Relaxed structures from a DFT study of the reaction Ca* + WF6(g) → [1 W in Ca's place, with 4 F adsorbed]* + CaF2(g) at a top Ca atom (originally bonded to 5 O) on bare CaO(100)

They can include metastable forms and reference structures, such as a clean host or a free molecule. Learned potentials proposed many of the starting structures, and made any amorphous part.

A slab (Ca47F4O48W), relaxed in r2SCAN+rVV10 with the first 24 atoms held:
100
Lattice="12.1866 0 0 4.6871 11.2492 0 0 0 27.5" pbc="T T F"
O 0 0.001 6.023
Ca 9.844 0.47 6
O 7.499 0.938 6.024
Ca 5.157 1.407 6
O 2.812 1.876 6.024
Ca 12.656 2.345 6
O 10.311 2.813 6.023
Ca 7.969 3.282 6
O 5.623 3.75 6.023
Ca 3.282 4.218 6.001
O 13.123 4.688 6.023
Ca 10.781 5.157 6.001
O 8.436 5.625 6.024
Ca 6.093 6.094 6
O 3.749 6.563 6.024
Ca 13.593 7.032 6
O 11.249 7.5 6.023
Ca 8.906 7.969 6
O 6.562 8.437 6.024
Ca 4.219 8.906 6.001
O 14.061 9.375 6.024
Ca 11.718 9.844 6
O 9.374 10.313 6.023
Ca 7.031 10.781 6
O 7.967 3.26 8.343
O 10.802 5.152 8.339
Ca 8.435 5.633 8.319
O 6.083 6.08 8.318
O 8.923 7.971 8.344
Ca 6.557 8.455 8.335
Ca 0.002 -0.001 8.386
O 9.84 0.482 8.367
Ca 7.492 0.924 8.372
O 5.151 1.401 8.369
Ca 2.804 1.862 8.383
O 12.645 2.351 8.365
Ca 10.312 2.808 8.359
Ca 5.624 3.747 8.355
O 3.295 4.219 8.356
Ca 13.144 4.687 8.368
Ca 3.762 6.58 8.369
O 13.594 7.038 8.365
Ca 11.244 7.505 8.36
O 4.203 8.916 8.351
Ca 14.077 9.382 8.384
O 11.711 9.833 8.365
Ca 9.352 10.301 8.384
O 7.029 10.8 8.351
O 8.458 5.597 10.589
O 6.567 8.441 10.589
Ca 7.953 3.331 10.698
Ca 3.343 4.218 10.745
Ca 10.745 5.176 10.676
Ca 6.164 6.135 10.689
Ca 11.694 9.804 10.749
O 12.165 0.036 10.808
Ca 9.833 0.49 10.783
O 7.473 0.904 10.782
Ca 5.147 1.405 10.768
O 2.811 1.879 10.811
Ca 12.649 2.362 10.778
O 10.277 2.872 10.847
O 5.657 3.754 10.804
O 13.175 4.699 10.761
O 3.785 6.569 10.807
Ca 13.62 7.036 10.751
O 11.228 7.477 10.831
Ca 8.805 7.897 10.779
Ca 4.299 8.928 10.83
O 14.055 9.382 10.812
O 9.356 10.267 10.834
Ca 6.986 10.721 10.831
F 11.151 5.143 12.931
F 7.88 2.997 12.977
O 6.31 6.201 12.958
O 9.759 0.569 13.113
Ca 7.451 0.775 13.115
O 5.158 1.367 13.12
O 12.603 2.46 13.111
O 3.383 4.242 13.096
Ca 13.327 4.668 13.097
Ca 3.786 6.612 13.113
O 13.616 7.023 13.106
Ca 11.301 7.461 13.137
O 11.65 9.745 13.118
Ca 9.325 10.333 13.131
Ca 2.813 1.859 13.157
Ca 10.236 2.962 13.199
O 8.803 7.675 13.186
O 4.147 8.888 13.155
Ca 14.082 9.368 13.156
O 7.083 10.833 13.155
Ca 12.046 0.212 13.286
Ca 5.628 3.711 13.261
W 7.773 6.384 14.095
Ca 6.082 9.163 14.315
O 9.029 5.198 14.427
F 6.534 4.831 14.978
F 5.035 10.74 15.311
O 7.28 7.446 15.419

A slab (Ca47F4O48W), relaxed in r2SCAN+rVV10 with the first 24 atoms held:
100
Lattice="12.1866 0 0 4.6871 11.2492 0 0 0 27.5" pbc="T T F"
O 0 0.001 6.023
Ca 9.844 0.47 6
O 7.499 0.938 6.024
Ca 5.157 1.407 6
O 2.812 1.876 6.024
Ca 12.656 2.345 6
O 10.311 2.813 6.023
Ca 7.969 3.282 6
O 5.623 3.75 6.023
Ca 3.282 4.218 6.001
O 13.123 4.688 6.023
Ca 10.781 5.157 6.001
O 8.436 5.625 6.024
Ca 6.093 6.094 6
O 3.749 6.563 6.024
Ca 13.593 7.032 6
O 11.249 7.5 6.023
Ca 8.906 7.969 6
O 6.562 8.437 6.024
Ca 4.219 8.906 6.001
O 14.061 9.375 6.024
Ca 11.718 9.844 6
O 9.374 10.313 6.023
Ca 7.031 10.781 6
O 7.966 3.263 8.343
O 10.798 5.147 8.346
Ca 8.439 5.639 8.324
O 6.078 6.093 8.346
O 13.59 7.034 8.349
O 8.905 7.98 8.345
O 4.219 8.912 8.35
O 11.713 9.837 8.348
Ca 0.001 0.003 8.37
O 9.845 0.478 8.356
Ca 7.494 0.929 8.367
O 5.154 1.411 8.365
Ca 2.814 1.873 8.372
O 12.651 2.348 8.359
Ca 10.314 2.815 8.358
Ca 5.629 3.75 8.358
O 3.295 4.217 8.356
Ca 13.131 4.689 8.369
Ca 3.751 6.571 8.368
Ca 11.234 7.5 8.364
Ca 6.573 8.44 8.371
Ca 14.06 9.377 8.367
Ca 9.366 10.297 8.382
O 7.03 10.784 8.355
O 8.434 5.6 10.571
Ca 7.979 3.334 10.704
Ca 3.32 4.232 10.749
Ca 10.727 5.186 10.724
Ca 6.159 6.108 10.725
Ca 13.572 7.031 10.741
Ca 11.689 9.804 10.741
O 12.178 0.021 10.777
Ca 9.831 0.48 10.757
O 7.49 0.921 10.763
Ca 5.165 1.399 10.77
O 2.824 1.89 10.784
Ca 12.657 2.36 10.764
O 10.291 2.848 10.833
O 5.667 3.77 10.834
O 13.152 4.685 10.777
O 3.749 6.572 10.77
O 11.231 7.471 10.778
O 6.561 8.424 10.787
Ca 4.224 8.912 10.752
O 14.054 9.383 10.771
O 9.365 10.296 10.815
Ca 7.036 10.769 10.765
Ca 8.881 7.879 10.854
F 7.905 2.957 12.984
F 11.079 5.069 12.991
F 5.814 6.132 12.987
Ca 12.171 0.042 13.132
O 9.829 0.523 13.101
Ca 7.464 0.778 13.104
O 5.181 1.434 13.116
Ca 2.837 1.865 13.132
O 12.629 2.386 13.107
O 3.36 4.229 13.102
Ca 13.275 4.657 13.121
Ca 3.646 6.635 13.12
O 13.608 7.023 13.069
O 4.17 8.939 13.073
Ca 14.07 9.392 13.118
O 11.718 9.824 13.056
O 7.023 10.834 13.073
Ca 10.296 2.84 13.161
Ca 5.659 3.766 13.164
O 8.886 7.977 13.184
Ca 9.352 10.309 13.189
Ca 11.327 7.54 13.253
Ca 6.491 8.55 13.254
O 8.388 5.352 14.093
W 8.667 6.871 14.924
O 10.393 7.29 15.245
O 7.218 7.902 15.234
F 8.51 6.1 16.664

A slab (Ca47F4O48W), relaxed in r2SCAN+rVV10 with the first 24 atoms held:
100
Lattice="12.1866 0 0 4.6871 11.2492 0 0 0 27.5" pbc="T T F"
O 0 0.001 6.023
Ca 9.844 0.47 6
O 7.499 0.938 6.024
Ca 5.157 1.407 6
O 2.812 1.876 6.024
Ca 12.656 2.345 6
O 10.311 2.813 6.023
Ca 7.969 3.282 6
O 5.623 3.75 6.023
Ca 3.282 4.218 6.001
O 13.123 4.688 6.023
Ca 10.781 5.157 6.001
O 8.436 5.625 6.024
Ca 6.093 6.094 6
O 3.749 6.563 6.024
Ca 13.593 7.032 6
O 11.249 7.5 6.023
Ca 8.906 7.969 6
O 6.562 8.437 6.024
Ca 4.219 8.906 6.001
O 14.061 9.375 6.024
Ca 11.718 9.844 6
O 9.374 10.313 6.023
Ca 7.031 10.781 6
O 7.967 3.257 8.322
O 10.802 5.156 8.339
Ca 8.433 5.626 8.309
O 6.078 6.099 8.34
O 8.901 7.975 8.348
O 11.714 9.834 8.339
Ca 12.189 0.008 8.378
O 9.849 0.482 8.361
Ca 7.497 0.926 8.363
O 5.148 1.397 8.363
Ca 2.81 1.873 8.375
O 12.65 2.35 8.363
Ca 10.315 2.818 8.359
Ca 5.624 3.746 8.359
O 3.291 4.219 8.351
Ca 13.134 4.694 8.371
Ca 3.752 6.57 8.377
O 13.589 7.039 8.366
Ca 11.245 7.502 8.362
Ca 6.56 8.442 8.369
O 4.223 8.912 8.356
Ca 14.066 9.379 8.374
Ca 9.368 10.3 8.379
O 7.031 10.783 8.363
O 8.439 5.567 10.541
Ca 7.963 3.322 10.675
Ca 3.325 4.225 10.74
Ca 10.729 5.197 10.71
Ca 6.171 6.086 10.743
Ca 11.697 9.808 10.741
O 12.18 0.033 10.798
Ca 9.834 0.501 10.772
O 7.497 0.933 10.753
Ca 5.166 1.386 10.77
O 2.816 1.879 10.795
Ca 12.642 2.38 10.776
O 10.292 2.872 10.843
O 5.643 3.74 10.782
O 13.161 4.698 10.768
O 3.772 6.569 10.807
Ca 13.567 7.039 10.786
O 11.206 7.49 10.822
Ca 8.864 7.876 10.761
O 6.555 8.455 10.81
Ca 4.227 8.917 10.76
O 14.084 9.38 10.768
O 9.36 10.258 10.837
Ca 7.05 10.777 10.781
F 7.899 3.035 12.932
F 11.145 5.177 12.945
O 6.148 6.056 13.047
O 8.551 7.3 12.999
O 11.824 9.853 12.977
Ca 12.132 0.099 13.139
O 9.841 0.566 13.119
Ca 7.51 0.81 13.099
O 5.173 1.385 13.117
Ca 2.81 1.861 13.132
O 12.631 2.412 13.126
O 3.336 4.221 13.084
Ca 13.297 4.685 13.114
Ca 3.747 6.592 13.134
O 13.628 7.035 13.134
O 4.222 8.933 13.107
Ca 14.074 9.373 13.12
O 7.035 10.814 13.123
Ca 10.263 2.959 13.228
Ca 5.573 3.673 13.217
Ca 11.209 7.576 13.34
Ca 6.465 8.635 13.251
Ca 9.441 10.381 13.305
W 7.748 6.088 14.159
O 9.113 5.023 14.528
F 10.001 8.813 14.718
F 6.611 4.544 14.981
O 7.309 7.235 15.39

A slab (Ca47F4O48W), relaxed in r2SCAN+rVV10 with the first 24 atoms held:
100
Lattice="12.1866 0 0 4.6871 11.2492 0 0 0 27.5" pbc="T T F"
O 0 0.001 6.023
Ca 9.844 0.47 6
O 7.499 0.938 6.024
Ca 5.157 1.407 6
O 2.812 1.876 6.024
Ca 12.656 2.345 6
O 10.311 2.813 6.023
Ca 7.969 3.282 6
O 5.623 3.75 6.023
Ca 3.282 4.218 6.001
O 13.123 4.688 6.023
Ca 10.781 5.157 6.001
O 8.436 5.625 6.024
Ca 6.093 6.094 6
O 3.749 6.563 6.024
Ca 13.593 7.032 6
O 11.249 7.5 6.023
Ca 8.906 7.969 6
O 6.562 8.437 6.024
Ca 4.219 8.906 6.001
O 14.061 9.375 6.024
Ca 11.718 9.844 6
O 9.374 10.313 6.023
Ca 7.031 10.781 6
O 7.967 3.257 8.322
O 10.802 5.156 8.339
Ca 8.433 5.626 8.309
O 6.077 6.099 8.34
O 8.901 7.975 8.348
O 11.714 9.834 8.339
Ca 12.188 0.008 8.379
O 9.849 0.482 8.361
Ca 7.497 0.926 8.363
O 5.149 1.397 8.364
Ca 2.81 1.873 8.375
O 12.65 2.35 8.363
Ca 10.315 2.819 8.359
Ca 5.624 3.746 8.359
O 3.291 4.219 8.351
Ca 13.134 4.694 8.371
Ca 3.752 6.57 8.377
O 13.589 7.038 8.367
Ca 11.245 7.502 8.362
Ca 6.559 8.442 8.369
O 4.223 8.912 8.356
Ca 14.066 9.379 8.374
Ca 9.368 10.3 8.379
O 7.031 10.783 8.363
O 8.439 5.567 10.541
Ca 7.963 3.322 10.675
Ca 3.326 4.225 10.74
Ca 10.729 5.196 10.71
Ca 6.172 6.086 10.743
Ca 11.697 9.808 10.741
O 12.18 0.033 10.798
Ca 9.834 0.501 10.772
O 7.497 0.933 10.753
Ca 5.166 1.386 10.77
O 2.816 1.88 10.795
Ca 12.642 2.38 10.776
O 10.292 2.872 10.844
O 5.643 3.74 10.782
O 13.161 4.698 10.767
O 3.772 6.57 10.807
Ca 13.567 7.039 10.786
O 11.206 7.49 10.822
Ca 8.864 7.875 10.761
O 6.555 8.455 10.81
Ca 4.227 8.917 10.76
O 14.084 9.38 10.768
O 9.36 10.258 10.837
Ca 7.05 10.777 10.78
F 7.899 3.035 12.933
F 11.145 5.177 12.945
O 6.148 6.056 13.046
O 8.551 7.301 12.999
O 11.823 9.853 12.977
Ca 12.132 0.099 13.139
O 9.841 0.566 13.119
Ca 7.509 0.81 13.099
O 5.173 1.385 13.118
Ca 2.81 1.861 13.132
O 12.631 2.412 13.126
O 3.336 4.221 13.084
Ca 13.297 4.685 13.114
Ca 3.747 6.592 13.134
O 13.628 7.035 13.134
O 4.222 8.933 13.107
Ca 14.074 9.373 13.12
O 7.035 10.814 13.124
Ca 10.264 2.959 13.228
Ca 5.573 3.674 13.217
Ca 11.208 7.575 13.34
Ca 6.465 8.635 13.251
Ca 9.441 10.38 13.305
W 7.747 6.089 14.16
O 9.113 5.026 14.53
F 10.002 8.813 14.718
F 6.61 4.544 14.982
O 7.307 7.237 15.39

A slab (Ca47F4O48W), relaxed in r2SCAN+rVV10 with the first 24 atoms held:
100
Lattice="12.1866 0 0 4.6871 11.2492 0 0 0 27.5" pbc="T T F"
O 0 0.001 6.023
Ca 9.844 0.47 6
O 7.499 0.938 6.024
Ca 5.157 1.407 6
O 2.812 1.876 6.024
Ca 12.656 2.345 6
O 10.311 2.813 6.023
Ca 7.969 3.282 6
O 5.623 3.75 6.023
Ca 3.282 4.218 6.001
O 13.123 4.688 6.023
Ca 10.781 5.157 6.001
O 8.436 5.625 6.024
Ca 6.093 6.094 6
O 3.749 6.563 6.024
Ca 13.593 7.032 6
O 11.249 7.5 6.023
Ca 8.906 7.969 6
O 6.562 8.437 6.024
Ca 4.219 8.906 6.001
O 14.061 9.375 6.024
Ca 11.718 9.844 6
O 9.374 10.313 6.023
Ca 7.031 10.781 6
O 7.964 3.265 8.346
O 10.792 5.138 8.346
Ca 8.449 5.631 8.329
O 13.603 7.031 8.343
Ca 11.249 7.495 8.341
O 8.89 7.981 8.341
O 11.714 9.847 8.34
Ca 12.182 0.003 8.367
O 9.847 0.478 8.359
Ca 7.499 0.92 8.371
O 5.154 1.413 8.364
Ca 2.812 1.876 8.37
O 12.653 2.346 8.36
Ca 10.317 2.824 8.366
Ca 5.629 3.754 8.356
O 3.295 4.215 8.361
Ca 13.121 4.7 8.376
O 6.081 6.096 8.354
Ca 3.741 6.571 8.375
Ca 6.565 8.44 8.368
O 4.222 8.912 8.356
Ca 14.053 9.372 8.373
Ca 9.378 10.299 8.374
O 7.029 10.782 8.358
O 8.433 5.607 10.596
O 11.226 7.477 10.626
Ca 5.177 1.401 10.75
Ca 7.989 3.329 10.696
Ca 3.313 4.239 10.746
Ca 6.159 6.114 10.726
O 12.183 0.018 10.781
Ca 9.823 0.466 10.758
O 7.492 0.917 10.771
O 2.823 1.883 10.787
Ca 12.647 2.363 10.752
O 10.294 2.854 10.842
O 5.666 3.771 10.837
O 13.139 4.677 10.784
Ca 10.739 5.233 10.789
O 3.759 6.567 10.788
Ca 13.526 7.053 10.786
Ca 8.931 7.885 10.762
O 6.567 8.429 10.827
Ca 4.199 8.907 10.753
O 14.06 9.384 10.784
Ca 11.703 9.75 10.779
O 9.354 10.293 10.806
Ca 7.028 10.766 10.751
F 7.899 2.957 12.966
F 5.869 6.147 13.022
Ca 12.18 0.069 13.119
O 9.849 0.539 13.1
Ca 7.476 0.767 13.113
O 5.174 1.42 13.104
Ca 2.833 1.872 13.119
O 12.643 2.365 13.103
O 3.37 4.213 13.105
Ca 13.252 4.648 13.101
F 11.031 5.032 13.101
Ca 3.642 6.613 13.132
O 13.626 6.932 13.072
O 8.837 7.847 13.113
O 4.215 8.939 13.083
O 11.617 9.844 13.072
Ca 9.367 10.356 13.111
O 7.034 10.796 13.095
Ca 10.295 2.822 13.164
Ca 5.652 3.741 13.154
Ca 6.42 8.575 13.248
Ca 14.16 9.451 13.274
Ca 11.797 7.813 14.091
O 8.324 5.122 14.43
W 8.633 6.833 14.644
F 13.326 8.871 15.207
O 7.217 7.637 15.337
O 10.135 7.116 15.55

A slab (Ca47F4O48W), relaxed in r2SCAN+rVV10 with the first 24 atoms held:
100
Lattice="12.1866 0 0 4.6871 11.2492 0 0 0 27.5" pbc="T T F"
O 0 0.001 6.023
Ca 9.844 0.47 6
O 7.499 0.938 6.024
Ca 5.157 1.407 6
O 2.812 1.876 6.024
Ca 12.656 2.345 6
O 10.311 2.813 6.023
Ca 7.969 3.282 6
O 5.623 3.75 6.023
Ca 3.282 4.218 6.001
O 13.123 4.688 6.023
Ca 10.781 5.157 6.001
O 8.436 5.625 6.024
Ca 6.093 6.094 6
O 3.749 6.563 6.024
Ca 13.593 7.032 6
O 11.249 7.5 6.023
Ca 8.906 7.969 6
O 6.562 8.437 6.024
Ca 4.219 8.906 6.001
O 14.061 9.375 6.024
Ca 11.718 9.844 6
O 9.374 10.313 6.023
Ca 7.031 10.781 6
O 10.785 5.149 8.348
Ca 8.431 5.626 8.326
O 6.078 6.095 8.341
O 13.575 7.028 8.331
O 8.908 7.986 8.345
O 4.229 8.91 8.334
O 9.845 0.47 8.357
Ca 7.506 0.934 8.377
O 5.162 1.422 8.365
Ca 2.814 1.883 8.378
O 12.654 2.344 8.352
Ca 10.314 2.803 8.369
O 7.965 3.267 8.357
Ca 5.624 3.756 8.362
O 3.288 4.212 8.364
Ca 13.123 4.686 8.372
Ca 3.737 6.565 8.361
Ca 11.249 7.501 8.359
Ca 6.562 8.441 8.358
Ca 14.065 9.371 8.367
O 11.718 9.842 8.356
Ca 9.382 10.319 8.375
O 7.037 10.78 8.36
Ca 4.689 11.246 8.369
O 8.408 5.629 10.586
Ca 8.005 3.338 10.741
Ca 10.708 5.17 10.725
Ca 6.104 6.102 10.714
O 3.724 6.567 10.713
Ca 13.576 7.034 10.744
Ca 8.91 7.91 10.72
Ca 4.2 8.872 10.747
O 0.019 0.006 10.763
Ca 9.849 0.428 10.774
O 7.507 0.936 10.796
Ca 5.179 1.444 10.761
O 2.83 1.887 10.797
Ca 12.649 2.343 10.754
O 10.301 2.808 10.827
Ca 3.293 4.276 10.791
O 13.094 4.664 10.79
O 11.203 7.497 10.794
O 6.608 8.407 10.809
O 14.06 9.365 10.762
Ca 11.738 9.815 10.766
O 9.386 10.335 10.794
Ca 7.043 10.774 10.754
O 5.661 3.787 10.861
F 7.951 3.034 13.036
O 10.546 5.157 13.044
F 5.685 6.194 12.984
O 13.44 6.921 12.976
F 8.947 8.211 13.028
O 4.353 8.945 12.979
O 9.854 0.419 13.122
Ca 7.513 0.807 13.127
O 5.196 1.482 13.118
Ca 2.816 1.898 13.134
O 12.666 2.341 13.093
O 3.286 4.232 13.148
Ca 13.187 4.654 13.114
Ca 6.542 8.425 13.136
O 11.697 9.852 13.118
Ca 9.389 10.456 13.118
O 7.076 10.757 13.103
Ca 4.741 11.193 13.114
Ca 5.619 3.818 13.19
Ca 10.391 2.608 13.259
Ca 11.336 7.616 13.261
Ca 3.508 6.726 13.426
Ca 14.15 9.336 13.366
O 7.842 5.612 14.431
W 9.567 5.333 14.607
F 14.909 8.065 15.016
O 9.902 3.759 15.349
O 10.388 6.718 15.337

A slab (Ca47F4O48W), relaxed in r2SCAN+rVV10 with the first 24 atoms held:
100
Lattice="12.1866 0 0 4.6871 11.2492 0 0 0 27.5" pbc="T T F"
O 0 0.001 6.023
Ca 9.844 0.47 6
O 7.499 0.938 6.024
Ca 5.157 1.407 6
O 2.812 1.876 6.024
Ca 12.656 2.345 6
O 10.311 2.813 6.023
Ca 7.969 3.282 6
O 5.623 3.75 6.023
Ca 3.282 4.218 6.001
O 13.123 4.688 6.023
Ca 10.781 5.157 6.001
O 8.436 5.625 6.024
Ca 6.093 6.094 6
O 3.749 6.563 6.024
Ca 13.593 7.032 6
O 11.249 7.5 6.023
Ca 8.906 7.969 6
O 6.562 8.437 6.024
Ca 4.219 8.906 6.001
O 14.061 9.375 6.024
Ca 11.718 9.844 6
O 9.374 10.313 6.023
Ca 7.031 10.781 6
O 12.65 2.345 8.347
Ca 8.432 5.634 8.34
O 6.086 6.094 8.349
O 13.58 7.03 8.329
O 4.227 8.911 8.329
O 9.84 0.478 8.355
Ca 7.501 0.929 8.376
O 5.16 1.417 8.362
Ca 2.814 1.876 8.372
Ca 10.31 2.806 8.363
O 7.965 3.269 8.362
Ca 5.624 3.756 8.361
O 3.293 4.212 8.354
Ca 13.129 4.688 8.363
O 10.788 5.15 8.352
Ca 3.75 6.567 8.358
Ca 11.247 7.503 8.364
O 8.907 7.981 8.363
Ca 6.563 8.441 8.366
Ca 14.059 9.375 8.362
O 11.714 9.839 8.355
Ca 9.378 10.309 8.381
O 7.034 10.779 8.355
Ca 4.687 11.245 8.366
O 8.43 5.622 10.62
Ca 12.662 2.342 10.731
Ca 7.978 3.339 10.733
Ca 10.736 5.176 10.716
Ca 6.11 6.114 10.741
O 3.756 6.565 10.714
Ca 13.614 7.036 10.727
Ca 4.188 8.885 10.736
O 14.054 9.373 10.739
O 12.184 0.023 10.751
Ca 9.834 0.428 10.768
O 7.503 0.947 10.8
Ca 5.166 1.414 10.751
O 2.823 1.888 10.786
O 10.288 2.834 10.832
O 5.656 3.778 10.84
Ca 3.301 4.271 10.764
O 13.125 4.66 10.751
O 11.208 7.47 10.816
Ca 8.895 7.925 10.773
O 6.588 8.409 10.818
Ca 11.724 9.801 10.786
O 9.379 10.317 10.799
Ca 7.04 10.764 10.766
F 10.983 5.039 13.021
O 13.518 6.908 12.952
O 4.258 8.98 12.967
Ca 12.185 0.005 13.106
O 9.838 0.52 13.123
Ca 7.513 0.8 13.121
O 5.195 1.495 13.094
Ca 2.788 1.87 13.128
O 12.634 2.359 13.082
Ca 10.365 2.753 13.128
F 7.939 3.091 13.102
Ca 5.546 3.757 13.145
O 3.31 4.21 13.131
Ca 13.247 4.641 13.083
F 5.785 6.133 13.054
O 11.743 9.813 13.094
O 7.015 10.804 13.069
Ca 11.412 7.481 13.219
O 8.93 8.141 13.189
Ca 6.401 8.508 13.201
Ca 9.396 10.509 13.229
Ca 14.128 9.335 13.38
Ca 3.542 6.731 13.463
W 8.901 8.003 15.02
F 14.88 8.053 15.027
O 10.252 6.916 15.369
O 7.231 7.537 15.364
O 9.238 9.672 15.476
